Relaxed structures: F-43m AlP(110) on Pm-3m BaSnO3(100)

5 cells of AlP(110) on 6 of BaSnO3(100), with [1-11] along [012]; the film is strained by +1.2% and −4.5% in the plane and +0.4% along its normal. The learned potential PET-MAD placed the film on the substrate, for up to three pairs of terminations. DFT then relaxed up to 6 Å on each side of the interface, with the rest of the substrate held and the rest of the film rigid, and the same atoms of each slab alone.

The interface (50 Al, 30 Ba, 90 O, 50 P and 30 Sn atoms), relaxed in r2SCAN+rVV10:
250
Lattice="4.1233 8.2465 0 -8.2465 8.2465 0 0 0 51.84" pbc="T T F"
O -2.065 6.183 6.713
O 2.059 6.183 6.713
O -6.188 10.307 6.713
O -2.065 10.307 6.713
O 2.059 10.307 6.713
O -2.065 14.43 6.713
Ba -4.122 4.122 6.837
Ba 0.001 4.122 6.837
Ba -8.245 8.245 6.837
Ba -4.122 8.245 6.837
Ba 0.001 8.245 6.837
Ba -4.122 12.369 6.837
O 0 2.06 8.773
O -2.061 4.122 8.773
O -4.123 6.183 8.773
Sn -2.063 6.183 8.752
O 0 6.183 8.773
Sn 2.061 6.183 8.752
O -6.184 8.245 8.773
O -2.061 8.245 8.773
O 2.062 8.245 8.773
Sn -6.186 10.306 8.752
O -4.123 10.306 8.773
Sn -2.063 10.306 8.752
O 0 10.307 8.773
Sn 2.06 10.306 8.752
O -6.184 12.368 8.773
O -2.061 12.368 8.773
O -4.123 14.43 8.773
Sn -2.063 14.429 8.752
O -2.063 2.062 10.822
O -6.186 6.185 10.822
O -2.063 6.185 10.822
O 2.061 6.185 10.822
O -6.186 10.309 10.822
O -2.063 10.309 10.822
Ba -0.002 4.12 10.851
Ba -4.126 8.244 10.851
Ba -0.002 8.244 10.851
Ba 4.121 8.244 10.851
Ba -4.126 12.367 10.851
Ba -0.003 12.367 10.851
Sn -2.062 2.062 12.886
O 0 2.062 12.886
O -2.062 4.123 12.886
O 2.062 4.123 12.886
Sn -6.185 6.185 12.886
O -4.123 6.185 12.886
Sn -2.062 6.185 12.886
O 0 6.185 12.886
Sn 2.062 6.185 12.886
O -6.185 8.246 12.886
O -2.062 8.246 12.886
O 2.062 8.247 12.886
Sn -6.185 10.308 12.886
O -4.123 10.308 12.886
Sn -2.062 10.308 12.886
O 0 10.308 12.886
O -2.062 12.37 12.886
O -4.123 14.431 12.886
Ba 0 0 14.947
O -2.062 2.062 14.947
Ba -4.123 4.123 14.947
Ba 0 4.123 14.947
O -6.185 6.185 14.947
O -2.062 6.185 14.947
O 2.062 6.185 14.947
Ba -4.123 8.246 14.947
Ba 0 8.246 14.947
O -6.185 10.308 14.947
O -2.062 10.308 14.947
Ba -4.123 12.37 14.947
Sn -2.062 2.062 17.009
O 0 2.062 17.009
O -2.062 4.123 17.009
O 2.062 4.123 17.009
Sn -6.185 6.185 17.009
O -4.123 6.185 17.009
Sn -2.062 6.185 17.009
O 0 6.185 17.009
Sn 2.062 6.185 17.009
O -6.185 8.246 17.009
O -2.062 8.246 17.009
O 2.062 8.247 17.009
Sn -6.185 10.308 17.009
O -4.123 10.308 17.009
Sn -2.062 10.308 17.009
O 0 10.308 17.009
O -2.062 12.37 17.009
O -4.123 14.431 17.009
Ba 0 0 19.071
O -2.062 2.062 19.071
Ba -4.123 4.123 19.071
Ba 0 4.123 19.071
O -6.185 6.185 19.071
O -2.062 6.185 19.071
O 2.062 6.185 19.071
Ba -4.123 8.246 19.071
Ba 0 8.246 19.071
O -6.185 10.308 19.071
O -2.062 10.308 19.071
Ba -4.123 12.37 19.071
O -6.202 8.204 21.014
O -4.11 10.322 21
O 1.999 4.133 21.068
O 0.016 6.234 21.133
Sn 2.072 6.196 21.131
Sn -6.196 10.298 21.108
Sn -2.066 10.304 21.105
O -1.997 12.371 21.052
O -4.128 14.399 21.062
Sn -2.064 14.405 21.125
O -0.048 2.089 21.177
O -2.09 4.12 21.162
O -4.096 6.174 21.226
Sn -2.033 6.18 21.204
O -2.081 8.236 21.192
O 2.089 8.27 21.188
O 0.001 10.261 21.167
Sn 2.045 10.317 21.15
Ba -4.214 12.332 22.95
Ba -4.256 8.259 23.036
Ba -8.131 8.29 23.121
O -6.075 10.169 23.088
O -2.166 10.524 23.127
Ba 0.079 4.123 23.21
O 2.139 6.14 23.205
Ba 0.045 8.199 23.21
Ba 0.016 12.345 23.192
O -2.199 14.438 23.206
O -1.784 6.027 23.352
O 1.84 10.457 23.394
O -2.172 8.378 24.598
O -4.153 6.235 24.75
O -6 12.36 24.837
O 0.037 2.098 24.923
O 2.168 8.122 24.896
Sn -2.472 10.316 25.114
O -2.737 12.318 25.13
Sn 2.467 6.135 25.301
Sn -1.945 14.109 25.302
Sn -2.256 6.508 25.41
Sn 2.25 10.026 25.352
O -3.648 15.254 25.472
O -0.644 10.597 25.798
O -2.045 4.547 25.935
O -4.351 9.95 25.861
Sn -6.499 10.781 25.914
O 0.608 6.224 26.152
O -6.435 8.93 26.731
Al -7.465 7.485 27.313
Al -4.654 8.782 27.288
P -2.206 8.162 27.536
Al -0.744 10.094 27.485
Al -1.727 4.025 27.581
P -5.343 6.509 27.622
P -4.781 13.792 27.7
Al 1.142 5.733 27.768
P 1.539 10.111 27.752
P 0.535 3.514 27.881
P -1.66 11.482 29.288
Al -3.968 12.139 29.284
P -4.872 9.982 29.393
P -2.433 5.075 29.542
Al -4.745 5.308 29.5
P -8.095 8.348 29.507
Al -1.597 7.233 29.606
Al 2.04 8.757 29.637
P 0.688 6.883 29.691
Al -7.132 10.431 29.683
P -5.306 6.649 31.4
Al -4.373 8.817 31.398
P 1.239 10.038 31.443
Al -1.072 10.478 31.382
P -4.479 13.25 31.364
Al -3.467 15.354 31.431
P 0.45 3.448 31.518
Al -1.83 3.857 31.463
Al 1.485 5.525 31.452
P -2.106 8.411 31.529
P 0.024 0.104 33.382
Al 1.036 2.202 33.383
P -2.449 5.052 33.382
Al -4.737 5.501 33.383
P 0.849 6.702 33.382
Al -1.438 7.15 33.383
Al 1.86 8.799 33.383
P -4.923 10 33.382
P -1.625 11.65 33.382
Al -3.912 12.098 33.383
P 0.437 3.403 35.323
Al -1.851 3.852 35.323
Al 1.448 5.501 35.323
P -5.336 6.702 35.323
P -2.037 8.351 35.323
Al -4.325 8.799 35.323
P 1.261 10 35.323
Al -1.026 10.449 35.323
P -4.511 13.299 35.323
Al -3.5 15.397 35.323
P 0.024 0.104 37.263
Al 1.036 2.202 37.263
P -2.449 5.052 37.263
Al -4.737 5.501 37.263
P 0.849 6.702 37.263
Al -1.438 7.15 37.263
Al 1.86 8.799 37.263
P -4.923 10 37.263
P -1.625 11.65 37.263
Al -3.912 12.098 37.263
P 0.437 3.403 39.203
Al -1.851 3.852 39.204
Al 1.448 5.501 39.204
P -5.336 6.702 39.203
P -2.037 8.351 39.203
Al -4.325 8.799 39.204
P 1.261 10 39.203
Al -1.026 10.449 39.204
P -4.511 13.299 39.203
Al -3.5 15.397 39.204
Al 1.046 2.19 41.117
Al -4.727 5.488 41.117
Al -1.428 7.138 41.117
Al 1.87 8.787 41.117
Al -3.902 12.086 41.117
P 0.036 0.084 41.16
P -2.438 5.032 41.16
P 0.861 6.681 41.16
P -4.912 9.98 41.16
P -1.613 11.629 41.16
P 0.436 3.406 43.054
P -5.337 6.705 43.054
P -2.038 8.354 43.054
P 1.26 10.003 43.054
P -4.512 13.302 43.054
Al -1.852 3.859 43.165
Al 1.446 5.508 43.165
Al -4.326 8.807 43.165
Al -1.028 10.456 43.165
Al -3.502 15.404 43.165
Al -4.548 5.131 44.563
Al -1.249 6.78 44.563
Al 2.049 8.43 44.563
Al -7.022 10.079 44.563
Al -3.723 11.729 44.563
P -2.38 4.916 45.205
P 0.919 6.565 45.205
P -8.152 8.214 45.205
P -4.854 9.864 45.205
P -1.555 11.513 45.205

The strained slab of F-43m AlP(110) alone (50 Al and 50 P atoms), relaxed in r2SCAN+rVV10:
100
Lattice="4.1233 8.2465 0 -8.2465 8.2465 0 0 0 32" pbc="T T F"
P 0.507 3.251 7.067
P -5.266 6.55 7.067
P -1.967 8.199 7.067
P 1.332 9.848 7.067
P -4.441 13.147 7.067
Al -1.667 3.477 7.708
Al 1.631 5.126 7.709
Al -4.141 8.425 7.709
Al -0.842 10.074 7.708
Al -3.317 15.022 7.709
Al 1.032 2.201 9.113
Al -4.741 5.5 9.113
Al -1.442 7.149 9.113
Al 1.857 8.799 9.112
Al -3.916 12.097 9.113
P 0.023 0.096 9.228
P -2.451 5.045 9.228
P 0.847 6.694 9.228
P -4.926 9.992 9.227
P -1.627 11.641 9.228
P 0.45 3.364 11.124
P -5.322 6.663 11.124
P -2.023 8.312 11.124
P 1.275 9.961 11.124
P -4.498 13.26 11.124
Al -1.842 3.826 11.171
Al 1.456 5.475 11.171
Al -4.316 8.774 11.171
Al -1.017 10.423 11.171
Al -3.491 15.371 11.171
P 0.026 0.089 13.092
Al 1.037 2.187 13.092
P -2.448 5.037 13.092
Al -4.735 5.486 13.092
P 0.851 6.687 13.092
Al -1.437 7.135 13.092
Al 1.862 8.785 13.092
P -4.922 9.985 13.092
P -1.623 11.635 13.092
Al -3.911 12.083 13.092
P 0.438 3.388 15.032
Al -1.849 3.837 15.032
Al 1.45 5.486 15.032
P -5.334 6.687 15.032
P -2.036 8.336 15.032
Al -4.323 8.785 15.032
P 1.263 9.985 15.032
Al -1.025 10.434 15.032
P -4.51 13.284 15.032
Al -3.498 15.382 15.032
P 0.026 0.089 16.972
Al 1.037 2.187 16.973
P -2.448 5.037 16.972
Al -4.735 5.486 16.973
P 0.851 6.687 16.972
Al -1.437 7.135 16.973
Al 1.862 8.785 16.973
P -4.922 9.985 16.972
P -1.623 11.635 16.972
Al -3.911 12.083 16.973
P 0.438 3.388 18.913
Al -1.849 3.837 18.913
Al 1.45 5.486 18.913
P -5.334 6.687 18.913
P -2.036 8.336 18.913
Al -4.323 8.785 18.913
P 1.263 9.985 18.913
Al -1.025 10.434 18.913
P -4.51 13.284 18.913
Al -3.498 15.382 18.913
Al 1.047 2.175 20.826
Al -4.726 5.473 20.826
Al -1.427 7.123 20.826
Al 1.872 8.772 20.826
Al -3.901 12.071 20.826
P -2.436 5.017 20.869
P 0.863 6.667 20.869
P -8.209 8.316 20.869
P -4.91 9.965 20.869
P -1.611 11.615 20.869
P 0.437 3.391 22.763
P -5.335 6.69 22.763
P -2.037 8.339 22.763
P 1.262 9.988 22.763
P -4.511 13.287 22.763
Al -1.851 3.844 22.874
Al 1.448 5.494 22.874
Al -4.325 8.792 22.874
Al -1.026 10.441 22.874
Al -3.5 15.389 22.874
Al -4.546 5.116 24.272
Al -1.248 6.766 24.272
Al 2.051 8.415 24.272
Al -7.02 10.064 24.272
Al -3.722 11.714 24.272
P -2.378 4.901 24.914
P 0.92 6.55 24.914
P -8.151 8.2 24.914
P -4.852 9.849 24.914
P -1.553 11.498 24.914

The interface (50 Al, 30 Ba, 90 O, 50 P and 30 Sn atoms), relaxed in r2SCAN+rVV10:
250
Lattice="4.1233 8.2465 0 -8.2465 8.2465 0 0 0 53.76" pbc="T T F"
O -0.001 2.059 7.215
O -2.059 4.122 7.215
O -4.124 6.182 7.215
Sn -2.063 6.184 7.233
O -0.001 6.182 7.215
Sn 2.06 6.184 7.233
O -6.182 8.245 7.215
O -2.059 8.245 7.215
O 2.064 8.245 7.215
Sn -6.187 10.307 7.233
O -4.124 10.306 7.215
Sn -2.063 10.307 7.233
O -0.001 10.306 7.215
Sn 2.06 10.307 7.233
O -6.182 12.368 7.215
O -2.059 12.368 7.215
O -4.124 14.429 7.215
Sn -2.063 14.43 7.233
Ba -0.002 4.12 9.206
Ba -4.125 8.243 9.206
Ba -0.002 8.243 9.206
Ba 4.122 8.243 9.206
Ba -4.125 12.366 9.206
Ba -0.002 12.366 9.206
O -2.062 2.061 9.259
O -6.185 6.184 9.259
O -2.062 6.184 9.259
O 2.062 6.184 9.259
O -6.185 10.307 9.259
O -2.062 10.307 9.259
Sn -2.061 2.06 11.321
O 0.001 2.061 11.316
O -2.059 4.122 11.316
Sn -6.184 6.183 11.321
O -4.122 6.184 11.316
Sn -2.061 6.183 11.321
O 0.001 6.185 11.316
Sn 2.062 6.183 11.321
O -6.183 8.245 11.316
O -2.059 8.245 11.316
O 2.064 8.245 11.316
Sn -6.184 10.306 11.321
O -4.122 10.308 11.316
Sn -2.061 10.306 11.321
O 0.001 10.308 11.316
O -6.183 12.368 11.316
O -2.059 12.368 11.316
O -4.122 14.431 11.316
Ba 0 0 13.376
O -2.062 2.062 13.376
Ba -4.123 4.123 13.376
Ba 0 4.123 13.376
O -6.185 6.185 13.376
O -2.062 6.185 13.376
O 2.062 6.185 13.376
Ba -4.123 8.246 13.376
Ba 0 8.246 13.376
O -6.185 10.308 13.376
O -2.062 10.308 13.376
Ba -4.123 12.37 13.376
Sn -2.062 2.062 15.438
O 0 2.062 15.438
O -2.062 4.123 15.438
O 2.062 4.123 15.438
Sn -6.185 6.185 15.438
O -4.123 6.185 15.438
Sn -2.062 6.185 15.438
O 0 6.185 15.438
Sn 2.062 6.185 15.438
O -6.185 8.246 15.438
O -2.062 8.246 15.438
O 2.062 8.247 15.438
Sn -6.185 10.308 15.438
O -4.123 10.308 15.438
Sn -2.062 10.308 15.438
O 0 10.308 15.438
O -2.062 12.37 15.438
O -4.123 14.431 15.438
Ba 0 0 17.499
O -2.062 2.062 17.499
Ba -4.123 4.123 17.499
Ba 0 4.123 17.499
O -6.185 6.185 17.499
O -2.062 6.185 17.499
O 2.062 6.185 17.499
Ba -4.123 8.246 17.499
Ba 0 8.246 17.499
O -6.185 10.308 17.499
O -2.062 10.308 17.499
Ba -4.123 12.37 17.499
Sn -2.062 2.062 19.561
O 0 2.062 19.561
O -2.062 4.123 19.561
O 2.062 4.123 19.561
Sn -6.185 6.185 19.561
O -4.123 6.185 19.561
Sn -2.062 6.185 19.561
O 0 6.185 19.561
Sn 2.062 6.185 19.561
O -6.185 8.246 19.561
O -2.062 8.246 19.561
O 2.062 8.247 19.561
Sn -6.185 10.308 19.561
O -4.123 10.308 19.561
Sn -2.062 10.308 19.561
O 0 10.308 19.561
O -2.062 12.37 19.561
O -4.123 14.431 19.561
Ba 0.002 4.121 21.628
Ba -4.093 4.153 21.607
O 2.066 6.172 21.616
O -2.068 6.253 21.632
Ba -4.156 8.217 21.608
Ba 0.036 8.21 21.601
Ba 4.114 8.245 21.629
O -6.123 10.335 21.62
O -2.041 10.312 21.592
O 1.97 10.295 21.628
Ba -4.158 12.401 21.614
O -2.049 14.351 21.635
O -0.012 2.064 23.582
O -2.099 4.116 23.6
O 0.005 6.181 23.625
O -6.178 8.248 23.562
O 2.045 8.246 23.639
Sn -2.067 10.313 23.57
O -4.12 14.435 23.638
O -4.115 6.167 23.65
Sn -2.049 6.184 23.71
Sn 2.076 6.173 23.708
Sn -6.193 10.302 23.69
Sn 2.043 10.309 23.705
O -6.185 12.361 23.683
Sn -2.07 14.426 23.717
O -4.07 10.324 23.785
O -2.066 8.307 23.854
O -0.083 10.304 23.898
O -2.045 12.305 23.892
Ba 0.003 0.027 25.675
O -2.014 2.078 25.701
Ba 0.013 4.037 25.669
Ba -4.016 4.293 25.742
O -2.019 6.068 25.713
O 2.049 6.238 25.733
O -6.162 6.279 25.707
Ba 0.11 8.114 25.711
Ba -4.226 8.264 25.692
O -6.275 10.233 25.692
Ba -4.196 12.354 25.868
O -2.952 10.322 27.043
Al -2.688 9.703 28.619
P -2.931 14.132 28.722
P -1.19 2.564 28.761
P 2.025 4.243 28.76
P -3.665 7.51 28.794
P -0.397 9.156 28.809
Al -5.837 7.709 29.372
Al 0.754 10.985 29.431
Al -5.092 14.359 29.406
Al -0.116 4.434 29.498
P -3.321 10.865 30.701
Al -0.674 1.495 30.812
Al -3.189 6.474 30.809
Al 0.094 8.119 30.824
Al -5.586 11.366 30.763
Al -2.402 12.996 30.758
P -4.202 4.359 30.869
P 2.389 7.665 30.926
P -6.643 9.28 30.882
P -0.905 6.014 30.954
Al -2.78 9.761 32.741
P -1.297 2.669 32.791
P 2.027 4.297 32.765
Al 3.029 6.412 32.839
P -3.762 7.632 32.803
Al -6.052 8.061 32.831
P -0.486 9.282 32.807
Al 0.528 11.383 32.819
P -2.93 14.193 32.772
Al -0.264 4.763 32.853
Al -0.7 1.484 34.749
P -4.185 4.335 34.748
P -0.886 5.984 34.748
Al -3.174 6.432 34.749
P 2.412 7.633 34.748
Al 0.125 8.082 34.749
P -6.659 9.283 34.748
P -3.36 10.932 34.748
Al -5.647 11.38 34.749
Al -2.349 13.03 34.749
P -1.298 2.685 36.689
P 2 4.335 36.689
Al -0.287 4.783 36.689
Al 3.011 6.432 36.689
P -3.772 7.633 36.689
Al -6.06 8.082 36.689
P -0.474 9.283 36.689
Al -2.761 9.731 36.689
Al 0.537 11.38 36.689
P -2.948 14.23 36.689
Al -0.7 1.484 38.629
P -4.185 4.335 38.629
P -0.886 5.984 38.629
Al -3.174 6.432 38.629
P 2.412 7.633 38.629
Al 0.125 8.082 38.629
P -6.659 9.283 38.629
P -3.36 10.932 38.629
Al -5.647 11.38 38.629
Al -2.349 13.03 38.629
P -1.298 2.685 40.569
P 2 4.335 40.569
Al -0.287 4.783 40.57
Al 3.011 6.432 40.57
P -3.772 7.633 40.569
Al -6.06 8.082 40.57
P -0.474 9.283 40.569
Al -2.761 9.731 40.57
Al 0.537 11.38 40.57
P -2.948 14.23 40.569
Al -0.69 1.472 42.483
P -4.173 4.314 42.526
P -0.874 5.964 42.526
Al -3.164 6.42 42.483
P 2.425 7.613 42.526
Al 0.135 8.069 42.483
P -6.647 9.262 42.526
P -3.348 10.912 42.526
Al -5.638 11.368 42.483
Al -2.339 13.017 42.483
P -1.3 2.688 44.42
P 1.999 4.338 44.42
P -3.774 7.636 44.42
P -0.475 9.286 44.42
P -2.949 14.234 44.42
Al -0.289 4.791 44.531
Al 3.01 6.44 44.531
Al -6.061 8.089 44.531
Al -2.763 9.739 44.531
Al 0.536 11.388 44.531
Al -0.511 1.115 45.929
Al -2.985 6.063 45.929
Al 0.314 7.712 45.929
Al -5.459 11.011 45.929
Al -2.16 12.66 45.929
P -4.115 4.198 46.571
P -0.816 5.847 46.571
P 2.482 7.497 46.571
P -6.589 9.146 46.571
P -3.29 10.795 46.571
